Relaxed structures from a DFT study of interstitial H at the metastable form of the coincidence interface of Al-terminated θ-CuAl2(001) with Ta-terminated WC-type TaN(0001)

They can include metastable forms and reference structures, such as a clean host or a free molecule. Learned potentials proposed many of the starting structures, and made any amorphous part.

A slab (Al62Cu31HN45Ta60), relaxed in r2SCAN with the first 48 atoms held:
199
Lattice="6.0007 6.0007 0 -12.0015 6.0007 0 0 0 35.87" pbc="T T F"
N 1.967 2.003 13.746
N -9.244 5.205 13.701
N -1.64 5.608 13.749
N 5.959 5.995 13.748
N -4.458 6.418 13.737
N -7.236 7.208 13.728
N -5.248 9.198 13.729
N -0.849 2.811 13.8
N -3.647 3.6 13.75
N 3.955 4.006 13.758
N -6.449 4.395 13.77
N 1.171 4.793 13.791
N 3.167 6.791 13.792
N 0.359 7.603 13.777
N -2.434 8.411 13.771
Ta -2.058 4.021 15.233
Ta -4.83 4.807 15.187
Ta -7.667 5.622 15.172
Ta -0.032 5.969 15.22
Ta -10.415 6.375 15.155
Ta -2.847 6.792 15.186
Ta 1.994 7.993 15.224
Ta -8.406 8.381 15.191
Ta -3.663 9.628 15.174
Ta -6.42 10.367 15.196
Ta -1.217 1.165 15.271
Ta 0.796 3.179 15.269
Ta 2.786 5.175 15.32
Ta -5.641 7.603 15.251
Ta -0.816 8.777 15.311
Cu -6.507 4.689 17.241
Cu -2.725 8.471 17.238
Cu -9.609 7.434 17.337
Cu -5.468 11.582 17.341
Cu -2.266 2.542 17.418
Cu -0.575 4.23 17.422
Al -4.4 3.554 17.631
Al -8.997 4.958 17.6
Al -4.42 6.395 17.588
Al -1.588 6.365 17.612
Al 1.157 6.792 17.597
Al -7.696 9.639 17.56
Al -7.13 7.01 17.697
Al -5.054 9.099 17.7
Al 0.059 1.906 17.804
Al 1.781 4.058 17.799
Al 3.898 6.176 17.794
Al -0.806 8.773 18.719
H -1.652 5.612 5.393
Ta -1.244 1.205 6.515
Ta 0.76 3.201 6.514
Ta -2.044 3.977 6.513
Ta -4.847 4.798 6.508
Ta 2.757 5.206 6.516
Ta -7.641 5.602 6.499
Ta -0.016 6.006 6.514
Ta -10.446 6.407 6.502
Ta -2.856 6.819 6.508
Ta -5.641 7.603 6.501
Ta 1.962 8 6.514
Ta -8.446 8.407 6.503
Ta -0.837 8.808 6.51
Ta -3.641 9.603 6.501
Ta -6.445 10.406 6.5
N 1.954 2.008 7.979
N -0.843 2.799 7.988
N -3.644 3.601 7.984
N 3.957 4.005 7.981
N -6.442 4.402 7.979
N 1.162 4.804 7.989
N -9.245 5.207 7.973
N -1.641 5.603 7.974
N 5.956 6.005 7.98
N -4.447 6.406 7.977
N 3.158 6.804 7.992
N -7.246 7.206 7.974
N 0.36 7.606 7.986
N -2.444 8.408 7.977
N -5.244 9.206 7.974
Ta -1.238 1.198 9.418
Ta 0.761 3.2 9.416
Ta -2.037 3.999 9.412
Ta -4.836 4.798 9.407
Ta 2.763 5.199 9.419
Ta -7.637 5.599 9.396
Ta -0.037 5.999 9.413
Ta -10.44 6.4 9.399
Ta -2.836 6.798 9.404
Ta -5.638 7.599 9.398
Ta 1.964 7.998 9.418
Ta -8.439 8.401 9.401
Ta -0.836 8.797 9.411
Ta -3.637 9.599 9.397
Ta -6.439 10.4 9.402
N -9.241 5.202 10.847
N 1.957 2.007 10.859
N -0.841 2.802 10.878
N -3.64 3.599 10.869
N 3.957 4.005 10.863
N -6.44 4.397 10.86
N 1.16 4.802 10.88
N -1.638 5.602 10.867
N 5.956 6.005 10.86
N -4.441 6.402 10.858
N 3.161 6.801 10.881
N -7.241 7.203 10.851
N 0.36 7.601 10.874
N -2.436 8.402 10.861
N -5.242 9.202 10.852
Ta -1.239 1.201 12.338
Ta 0.761 3.2 12.336
Ta -2.037 3.999 12.325
Ta -4.84 4.797 12.311
Ta 2.763 5.199 12.34
Ta -7.637 5.597 12.295
Ta -0.035 6 12.329
Ta -10.441 6.402 12.294
Ta -2.836 6.801 12.31
Ta -5.639 7.6 12.303
Ta 1.962 7.997 12.33
Ta -8.439 8.402 12.305
Ta -0.837 8.799 12.333
Ta -3.636 9.598 12.296
Ta -6.441 10.401 12.306
Cu -3.441 1.901 19.334
Cu -8.819 8.334 19.333
Cu -6.385 10.775 19.311
Cu -5.936 5.185 19.445
Cu 0.029 5.398 19.354
Cu -3.205 7.895 19.445
Al -1.935 3.88 19.851
Al -10.264 6.223 19.894
Al -1.145 1.066 20.355
Al 0.886 3.115 20.382
Al -8.298 4.275 20.606
Al -5.141 9.05 20.623
Al -5.157 3.087 20.741
Al 3.76 4.207 20.725
Al -3.873 5.842 20.713
Al 1.91 6.042 20.727
Al -7.066 7.114 20.651
Al -1.116 7.139 20.758
Cu -3.07 2.149 21.678
Cu -0.179 5.062 21.72
Cu -9.178 8.04 21.674
Cu -6.06 11.157 21.65
Cu -6.133 5.101 21.825
Cu -3.148 8.108 21.817
Al 0.824 1.162 22.882
Al -1.072 3.05 22.894
Al 1.88 4.125 22.932
Al 3.863 6.084 22.91
Al -7.064 9.036 22.898
Al -4.058 10.194 22.935
Al -4.061 4.173 23.006
Al -8.176 6.049 22.999
Al -2.197 6.054 23.03
Al -5.17 7.104 22.986
Al 0.796 7.16 22.969
Al -1.132 9.095 23.009
Cu -3.108 2.089 24.089
Cu -9.139 8.108 24.094
Cu -6.12 11.131 24.066
Cu -0.148 5.112 24.158
Cu -3.162 8.107 24.23
Cu -6.145 5.097 24.279
Al -5.245 9.081 25.147
Al -5.15 3.006 25.191
Al 3.829 4.139 25.187
Al -2.166 4.157 25.231
Al 1.894 6.049 25.237
Al -10.056 6.07 25.245
Al -1.066 1.147 25.271
Al 0.802 3.052 25.267
Al -7.129 7.14 25.306
Al -1.133 7.147 25.321
Al -8.222 4.125 25.441
Al -4.113 6.035 25.419
Cu -6.14 11.017 26.528
Cu -3.201 2.02 26.59
Cu -3.431 8.121 26.636
Cu -9.09 8.17 26.62
Cu -0.093 5.199 26.747
Cu -6.121 4.809 26.778
Al -1.132 3.011 27.512
Al -3.739 4.164 27.456
Al 0.334 7.829 27.502
Al 0.897 1.003 27.586
Al -8.128 6.077 27.592
Al -6.13 8.528 27.596
Cu 4.451 6.592 27.723
Al -4.119 10.374 27.718
Al -2.154 6.328 27.787
Al 1.38 3.578 27.93
Al 3.954 4.192 27.939
Al 2.105 6.078 28.017
Al -1.687 9.322 28.116
Al -4.87 6.338 28.218
Al -3.759 8.319 29.365

A slab (Al62Cu31HN45Ta60), relaxed in r2SCAN with the first 48 atoms held:
199
Lattice="6.0007 6.0007 0 -12.0015 6.0007 0 0 0 35.87" pbc="T T F"
N 1.967 2.003 13.746
N -9.244 5.205 13.701
N -1.64 5.608 13.749
N 5.959 5.995 13.748
N -4.458 6.418 13.737
N -7.236 7.208 13.728
N -5.248 9.198 13.729
N -0.849 2.811 13.8
N -3.647 3.6 13.75
N 3.955 4.006 13.758
N -6.449 4.395 13.77
N 1.171 4.793 13.791
N 3.167 6.791 13.792
N 0.359 7.603 13.777
N -2.434 8.411 13.771
Ta -2.058 4.021 15.233
Ta -4.83 4.807 15.187
Ta -7.667 5.622 15.172
Ta -0.032 5.969 15.22
Ta -10.415 6.375 15.155
Ta -2.847 6.792 15.186
Ta 1.994 7.993 15.224
Ta -8.406 8.381 15.191
Ta -3.663 9.628 15.174
Ta -6.42 10.367 15.196
Ta -1.217 1.165 15.271
Ta 0.796 3.179 15.269
Ta 2.786 5.175 15.32
Ta -5.641 7.603 15.251
Ta -0.816 8.777 15.311
Cu -6.507 4.689 17.241
Cu -2.725 8.471 17.238
Cu -9.609 7.434 17.337
Cu -5.468 11.582 17.341
Cu -2.266 2.542 17.418
Cu -0.575 4.23 17.422
Al -4.4 3.554 17.631
Al -8.997 4.958 17.6
Al -4.42 6.395 17.588
Al -1.588 6.365 17.612
Al 1.157 6.792 17.597
Al -7.696 9.639 17.56
Al -7.13 7.01 17.697
Al -5.054 9.099 17.7
Al 0.059 1.906 17.804
Al 1.781 4.058 17.799
Al 3.898 6.176 17.794
Al -0.806 8.773 18.719
H -6.018 5.98 5.398
Ta -1.243 1.204 6.507
Ta 0.753 3.203 6.512
Ta -2.05 4.008 6.515
Ta -4.844 4.804 6.499
Ta 2.759 5.208 6.513
Ta -7.637 5.603 6.495
Ta -0.037 5.999 6.515
Ta -10.436 6.399 6.507
Ta -2.828 6.804 6.513
Ta -5.642 7.598 6.495
Ta 1.954 8.011 6.516
Ta -8.451 8.413 6.507
Ta -0.842 8.79 6.514
Ta -3.638 9.6 6.506
Ta -6.437 10.398 6.509
N 1.955 2.006 7.981
N -0.843 2.804 7.987
N -3.64 3.601 7.984
N 3.956 4.007 7.982
N -6.444 4.403 7.977
N 1.158 4.804 7.99
N -9.249 5.205 7.97
N -1.641 5.603 7.99
N 5.955 6.007 7.979
N -4.443 6.405 7.976
N 3.158 6.804 7.988
N -7.246 7.207 7.973
N 0.359 7.603 7.991
N -2.442 8.405 7.983
N -5.244 9.211 7.971
Ta -1.238 1.199 9.414
Ta 0.762 3.2 9.416
Ta -2.036 3.997 9.415
Ta -4.837 4.798 9.402
Ta 2.763 5.199 9.417
Ta -7.639 5.599 9.393
Ta -0.036 5.998 9.418
Ta -10.44 6.401 9.4
Ta -2.837 6.798 9.408
Ta -5.638 7.6 9.395
Ta 1.964 7.998 9.416
Ta -8.438 8.4 9.403
Ta -0.835 8.799 9.412
Ta -3.638 9.6 9.397
Ta -6.439 10.401 9.403
N -9.241 5.202 10.847
N 1.957 2.006 10.86
N -0.841 2.802 10.878
N -3.641 3.6 10.87
N 3.957 4.006 10.864
N -6.441 4.398 10.861
N 1.161 4.802 10.881
N -1.638 5.601 10.871
N 5.955 6.005 10.86
N -4.442 6.402 10.857
N 3.161 6.801 10.88
N -7.24 7.203 10.85
N 0.36 7.601 10.876
N -2.437 8.402 10.863
N -5.242 9.202 10.852
Ta -1.239 1.201 12.337
Ta 0.761 3.2 12.337
Ta -2.037 3.999 12.325
Ta -4.84 4.798 12.31
Ta 2.763 5.2 12.34
Ta -7.637 5.597 12.294
Ta -0.035 6 12.33
Ta -10.441 6.402 12.294
Ta -2.837 6.801 12.311
Ta -5.639 7.6 12.303
Ta 1.962 7.997 12.33
Ta -8.439 8.402 12.305
Ta -0.837 8.799 12.334
Ta -3.636 9.598 12.295
Ta -6.441 10.401 12.306
Cu -3.441 1.902 19.334
Cu -8.818 8.333 19.334
Cu -6.384 10.774 19.312
Cu -5.938 5.185 19.446
Cu 0.029 5.397 19.354
Cu -3.205 7.896 19.446
Al -1.933 3.878 19.856
Al -10.264 6.224 19.893
Al -1.144 1.065 20.355
Al 0.887 3.113 20.382
Al -8.298 4.273 20.608
Al -5.141 9.048 20.625
Al -5.157 3.085 20.741
Al 3.762 4.205 20.726
Al -3.873 5.841 20.712
Al 1.913 6.04 20.725
Al -7.065 7.113 20.653
Al -1.115 7.138 20.757
Cu -3.07 2.147 21.678
Cu -0.177 5.061 21.72
Cu -9.177 8.039 21.674
Cu -6.059 11.156 21.651
Cu -6.133 5.099 21.826
Cu -3.148 8.106 21.818
Al 0.825 1.161 22.883
Al -1.072 3.05 22.892
Al 1.881 4.124 22.932
Al 3.864 6.083 22.91
Al -7.064 9.036 22.9
Al -4.058 10.193 22.936
Al -4.061 4.172 23.006
Al -8.175 6.048 23
Al -2.196 6.052 23.029
Al -5.17 7.103 22.986
Al 0.797 7.158 22.968
Al -1.132 9.093 23.01
Cu -3.108 2.088 24.089
Cu -9.138 8.107 24.095
Cu -6.12 11.13 24.067
Cu -0.147 5.111 24.158
Cu -3.162 8.105 24.23
Cu -6.145 5.095 24.279
Al -5.245 9.081 25.147
Al -5.149 3.005 25.191
Al 3.831 4.138 25.19
Al -2.165 4.156 25.23
Al 1.895 6.048 25.236
Al -10.056 6.07 25.246
Al -1.066 1.147 25.272
Al 0.803 3.052 25.268
Al -7.129 7.138 25.307
Al -1.132 7.145 25.321
Al -8.223 4.123 25.442
Al -4.113 6.033 25.419
Cu -6.14 11.017 26.529
Cu -3.201 2.019 26.59
Cu -3.431 8.121 26.637
Cu -9.089 8.17 26.621
Cu -0.093 5.198 26.747
Cu -6.122 4.805 26.78
Al -1.132 3.01 27.512
Al -3.738 4.164 27.455
Al 0.333 7.831 27.503
Al 0.897 1.002 27.586
Al -8.127 6.077 27.594
Al -6.131 8.529 27.595
Cu 4.451 6.592 27.724
Al -4.118 10.374 27.718
Al -2.153 6.329 27.787
Al 1.381 3.578 27.931
Al 3.953 4.192 27.942
Al 2.104 6.078 28.015
Al -1.688 9.322 28.12
Al -4.872 6.338 28.216
Al -3.762 8.318 29.365

A slab (Al62Cu31HN45Ta60), relaxed in r2SCAN with the first 48 atoms held:
199
Lattice="6.0007 6.0007 0 -12.0015 6.0007 0 0 0 35.87" pbc="T T F"
N 1.967 2.003 13.746
N -9.244 5.205 13.701
N -1.64 5.608 13.749
N 5.959 5.995 13.748
N -4.458 6.418 13.737
N -7.236 7.208 13.728
N -5.248 9.198 13.729
N -0.849 2.811 13.8
N -3.647 3.6 13.75
N 3.955 4.006 13.758
N -6.449 4.395 13.77
N 1.171 4.793 13.791
N 3.167 6.791 13.792
N 0.359 7.603 13.777
N -2.434 8.411 13.771
Ta -2.058 4.021 15.233
Ta -4.83 4.807 15.187
Ta -7.667 5.622 15.172
Ta -0.032 5.969 15.22
Ta -10.415 6.375 15.155
Ta -2.847 6.792 15.186
Ta 1.994 7.993 15.224
Ta -8.406 8.381 15.191
Ta -3.663 9.628 15.174
Ta -6.42 10.367 15.196
Ta -1.217 1.165 15.271
Ta 0.796 3.179 15.269
Ta 2.786 5.175 15.32
Ta -5.641 7.603 15.251
Ta -0.816 8.777 15.311
Cu -6.507 4.689 17.241
Cu -2.725 8.471 17.238
Cu -9.609 7.434 17.337
Cu -5.468 11.582 17.341
Cu -2.266 2.542 17.418
Cu -0.575 4.23 17.422
Al -4.4 3.554 17.631
Al -8.997 4.958 17.6
Al -4.42 6.395 17.588
Al -1.588 6.365 17.612
Al 1.157 6.792 17.597
Al -7.696 9.639 17.56
Al -7.13 7.01 17.697
Al -5.054 9.099 17.7
Al 0.059 1.906 17.804
Al 1.781 4.058 17.799
Al 3.898 6.176 17.794
Al -0.806 8.773 18.719
Ta -1.244 1.205 6.514
Ta 0.756 3.206 6.514
Ta -2.042 4.003 6.514
Ta -4.841 4.802 6.507
Ta 2.757 5.206 6.514
Ta -7.642 5.603 6.5
Ta -0.041 6.003 6.515
Ta -10.445 6.406 6.503
Ta -2.84 6.802 6.507
Ta -5.642 7.604 6.5
Ta 1.959 8.003 6.515
Ta -8.445 8.406 6.504
Ta -0.84 8.802 6.508
Ta -3.642 9.604 6.5
Ta -6.445 10.406 6.504
N 1.955 2.007 7.98
N -0.843 2.805 7.99
N -3.642 3.603 7.987
N 3.955 4.007 7.981
N -6.442 4.402 7.979
N 1.157 4.805 7.99
N -9.245 5.205 7.973
N -1.641 5.603 7.987
N 5.955 6.007 7.98
N -4.442 6.403 7.978
N 3.157 6.805 7.99
N -7.245 7.206 7.973
N 0.358 7.604 7.988
N -2.441 8.404 7.979
N -5.245 9.206 7.974
Ta -1.239 1.2 9.416
Ta 0.762 3.2 9.416
Ta -2.037 3.998 9.415
Ta -4.837 4.797 9.405
Ta 2.762 5.2 9.417
Ta -7.637 5.598 9.396
Ta -0.036 5.998 9.416
Ta -10.44 6.4 9.399
Ta -2.836 6.798 9.405
Ta -5.637 7.599 9.397
Ta 1.964 7.998 9.416
Ta -8.439 8.401 9.401
Ta -0.836 8.798 9.409
Ta -3.637 9.599 9.396
Ta -6.439 10.401 9.402
N -9.241 5.202 10.846
N 1.957 2.007 10.859
N -0.841 2.802 10.879
N -3.64 3.599 10.87
N 3.957 4.006 10.863
N -6.441 4.398 10.861
N 1.161 4.802 10.88
N -1.638 5.602 10.87
N 5.955 6.005 10.86
N -4.441 6.402 10.858
N 3.16 6.801 10.881
N -7.241 7.203 10.851
N 0.36 7.602 10.875
N -2.436 8.402 10.861
N -5.242 9.202 10.851
Ta -1.239 1.201 12.337
Ta 0.761 3.2 12.336
Ta -2.037 3.999 12.325
Ta -4.84 4.798 12.311
Ta 2.763 5.2 12.34
Ta -7.637 5.597 12.295
Ta -0.035 6 12.329
Ta -10.441 6.402 12.293
Ta -2.837 6.801 12.311
Ta -5.639 7.6 12.303
Ta 1.962 7.997 12.33
Ta -8.439 8.402 12.305
Ta -0.837 8.799 12.333
Ta -3.636 9.598 12.295
Ta -6.441 10.401 12.306
Cu -3.439 1.911 19.34
Cu 0.035 5.402 19.347
Cu -8.827 8.346 19.324
Cu -6.376 10.775 19.323
Cu -5.924 5.185 19.441
Cu -3.207 7.902 19.45
Al -1.923 3.878 19.852
Al -10.258 6.223 19.889
Al -1.15 1.062 20.36
Al 0.879 3.115 20.369
Al -8.305 4.263 20.601
Al -7.079 7.116 20.63
Al -5.143 9.038 20.637
Al -5.16 3.085 20.745
Al 3.755 4.211 20.725
Al -3.868 5.843 20.717
Al 1.908 6.05 20.727
Al -1.115 7.139 20.755
Cu -3.076 2.146 21.692
Cu -0.19 5.054 21.705
Cu -9.194 8.034 21.653
Cu -6.063 11.147 21.669
Cu -6.127 5.112 21.812
Cu -3.142 8.108 21.83
Al 0.816 1.152 22.88
Al -1.077 3.047 22.903
Al 1.876 4.123 22.911
Al -8.204 6.031 22.939
Al 3.864 6.087 22.921
Al -7.067 9.036 22.895
Al -4.071 4.17 23.017
Al -2.204 6.048 23.025
Al -5.151 7.123 22.982
Al 0.795 7.174 22.964
Al -1.124 9.111 22.998
Al -4.069 10.157 22.977
Cu -3.119 2.106 24.11
Cu -0.141 5.098 24.134
Cu -9.156 8.109 24.067
Cu -6.119 11.099 24.089
Cu -6.125 5.112 24.251
Cu -3.144 8.116 24.266
Al 3.831 4.13 25.191
Al -10.069 6.046 25.21
Al 1.922 6.051 25.203
Al -7.149 7.158 25.155
Al -1.073 1.148 25.283
Al 0.809 3.039 25.268
Al -5.173 3.053 25.252
Al -2.206 4.155 25.251
Al -1.07 7.158 25.251
Al -5.189 9.052 25.288
Al -8.155 4.144 25.43
Al -4.097 6.099 25.444
Cu -6.147 11.002 26.536
Cu -3.228 2.041 26.619
Cu -9.091 8.18 26.598
Cu 0.003 5.129 26.676
Cu -3.111 8.113 26.734
Cu -6.149 5.278 26.77
Al -1.159 3.031 27.529
Al -2.135 5.89 27.498
Al -8.417 6.019 27.486
Al 0.239 7.678 27.504
Al -6.528 8.15 27.48
Al 0.901 0.963 27.578
Al -4.076 4.094 27.553
Cu 4.452 6.592 27.732
Al -4.213 10.154 27.743
Al 1.385 3.527 27.96
Al 3.981 4.177 27.956
Al 2.117 6.03 27.976
Al -1.425 9.583 28.117
Al -4.583 6.567 28.283
H -4.478 9.624 29.369
Al -3.238 8.379 29.506

A slab (Al62Cu31HN45Ta60), relaxed in r2SCAN with the first 48 atoms held:
199
Lattice="6.0007 6.0007 0 -12.0015 6.0007 0 0 0 35.87" pbc="T T F"
N 1.967 2.003 13.746
N -9.244 5.205 13.701
N -1.64 5.608 13.749
N 5.959 5.995 13.748
N -4.458 6.418 13.737
N -7.236 7.208 13.728
N -5.248 9.198 13.729
N -0.849 2.811 13.8
N -3.647 3.6 13.75
N 3.955 4.006 13.758
N -6.449 4.395 13.77
N 1.171 4.793 13.791
N 3.167 6.791 13.792
N 0.359 7.603 13.777
N -2.434 8.411 13.771
Ta -2.058 4.021 15.233
Ta -4.83 4.807 15.187
Ta -7.667 5.622 15.172
Ta -0.032 5.969 15.22
Ta -10.415 6.375 15.155
Ta -2.847 6.792 15.186
Ta 1.994 7.993 15.224
Ta -8.406 8.381 15.191
Ta -3.663 9.628 15.174
Ta -6.42 10.367 15.196
Ta -1.217 1.165 15.271
Ta 0.796 3.179 15.269
Ta 2.786 5.175 15.32
Ta -5.641 7.603 15.251
Ta -0.816 8.777 15.311
Cu -6.507 4.689 17.241
Cu -2.725 8.471 17.238
Cu -9.609 7.434 17.337
Cu -5.468 11.582 17.341
Cu -2.266 2.542 17.418
Cu -0.575 4.23 17.422
Al -4.4 3.554 17.631
Al -8.997 4.958 17.6
Al -4.42 6.395 17.588
Al -1.588 6.365 17.612
Al 1.157 6.792 17.597
Al -7.696 9.639 17.56
Al -7.13 7.01 17.697
Al -5.054 9.099 17.7
Al 0.059 1.906 17.804
Al 1.781 4.058 17.799
Al 3.898 6.176 17.794
Al -0.806 8.773 18.719
Ta -1.244 1.205 6.514
Ta 0.756 3.206 6.514
Ta -2.042 4.003 6.514
Ta -4.841 4.802 6.507
Ta 2.757 5.206 6.515
Ta -7.642 5.603 6.5
Ta -0.041 6.003 6.515
Ta -10.445 6.406 6.503
Ta -2.84 6.802 6.507
Ta -5.642 7.604 6.5
Ta 1.959 8.003 6.515
Ta -8.445 8.406 6.504
Ta -0.84 8.802 6.508
Ta -3.642 9.604 6.5
Ta -6.445 10.406 6.504
N 1.955 2.007 7.98
N -0.843 2.805 7.99
N -3.642 3.603 7.987
N 3.955 4.007 7.981
N -6.442 4.402 7.979
N 1.157 4.805 7.99
N -9.245 5.205 7.973
N -1.641 5.603 7.987
N 5.955 6.007 7.98
N -4.442 6.403 7.978
N 3.157 6.805 7.991
N -7.245 7.206 7.973
N 0.359 7.604 7.988
N -2.441 8.404 7.979
N -5.245 9.206 7.974
Ta -1.239 1.199 9.416
Ta 0.762 3.2 9.416
Ta -2.037 3.998 9.415
Ta -4.837 4.797 9.406
Ta 2.762 5.2 9.417
Ta -7.637 5.598 9.396
Ta -0.036 5.998 9.416
Ta -10.44 6.4 9.399
Ta -2.836 6.798 9.406
Ta -5.637 7.599 9.397
Ta 1.964 7.998 9.416
Ta -8.439 8.401 9.401
Ta -0.836 8.798 9.41
Ta -3.637 9.599 9.396
Ta -6.439 10.401 9.402
N -9.241 5.202 10.846
N 1.957 2.007 10.859
N -0.841 2.802 10.879
N -3.64 3.599 10.87
N 3.957 4.005 10.863
N -6.441 4.398 10.861
N 1.161 4.802 10.88
N -1.638 5.602 10.87
N 5.955 6.005 10.86
N -4.441 6.402 10.858
N 3.16 6.801 10.881
N -7.241 7.203 10.851
N 0.36 7.602 10.875
N -2.436 8.402 10.861
N -5.242 9.202 10.851
Ta -1.239 1.201 12.338
Ta 0.761 3.2 12.336
Ta -2.037 3.999 12.325
Ta -4.84 4.797 12.311
Ta 2.763 5.2 12.34
Ta -7.637 5.597 12.295
Ta -0.035 6 12.329
Ta -10.441 6.402 12.293
Ta -2.837 6.801 12.311
Ta -5.639 7.6 12.303
Ta 1.962 7.997 12.33
Ta -8.439 8.402 12.305
Ta -0.837 8.799 12.333
Ta -3.636 9.598 12.295
Ta -6.441 10.401 12.306
Cu -3.44 1.9 19.336
Cu 0.034 5.396 19.349
Cu -8.825 8.333 19.342
Cu -6.386 10.775 19.319
Cu -5.947 5.193 19.445
Cu -3.206 7.888 19.441
Al -1.925 3.872 19.845
Al -10.268 6.225 19.895
Al -1.141 1.065 20.358
Al 0.888 3.111 20.385
Al -8.296 4.275 20.605
Al -5.142 9.048 20.625
Al -5.156 3.09 20.737
Al 3.764 4.197 20.74
Al -3.873 5.837 20.71
Al 1.909 6.036 20.728
Al -7.071 7.121 20.665
Al -1.116 7.13 20.75
Cu -3.069 2.146 21.678
Cu -0.189 5.05 21.714
Cu -9.181 8.037 21.696
Cu -6.063 11.153 21.663
Cu -6.133 5.102 21.823
Cu -3.144 8.105 21.809
Al 0.827 1.149 22.903
Al -1.069 3.04 22.901
Al 1.862 4.103 22.933
Al 3.85 6.062 22.916
Al 0.78 7.166 22.949
Al -7.076 9.034 22.928
Al -4.053 10.188 22.938
Al -4.067 4.169 23.016
Al -2.196 6.042 23.032
Al -8.176 6.056 23.019
Al -5.163 7.108 22.978
Al -1.126 9.097 23.002
Cu -3.106 2.094 24.084
Cu -9.144 8.115 24.142
Cu -6.121 11.112 24.081
Cu -0.154 5.09 24.171
Cu -3.148 8.098 24.219
Cu -6.139 5.107 24.268
Al 1.889 6.055 25.123
Al -5.163 3.012 25.22
Al 3.813 4.16 25.226
Al -10.049 6.053 25.249
Al -5.219 9.049 25.152
Al -1.047 1.138 25.271
Al 0.811 3.056 25.33
Al -2.151 4.128 25.259
Al -7.134 7.144 25.343
Al -1.111 7.134 25.312
Al -8.193 4.125 25.432
Al -4.086 6.024 25.419
Cu -6.099 10.962 26.53
Cu -3.189 1.965 26.59
Cu -3.337 8.089 26.633
Cu -6.104 4.959 26.749
Cu -9.142 8.191 26.675
Cu -0.015 5.098 26.821
Al -1.101 2.94 27.497
Al -3.788 4.083 27.451
Al 0.386 7.677 27.485
Al 0.908 0.955 27.561
Al -8.158 6.092 27.594
Al -5.973 8.459 27.628
Al -2.098 6.209 27.731
Cu 4.503 6.528 27.737
Al -4.048 10.333 27.706
Al 2.211 5.863 27.753
Al 4.053 4.052 27.95
Al -1.543 9.316 28.05
Al -4.732 6.282 28.307
Al 1.39 3.452 28.379
Al -3.601 8.304 29.348
H 1.359 3.369 29.975
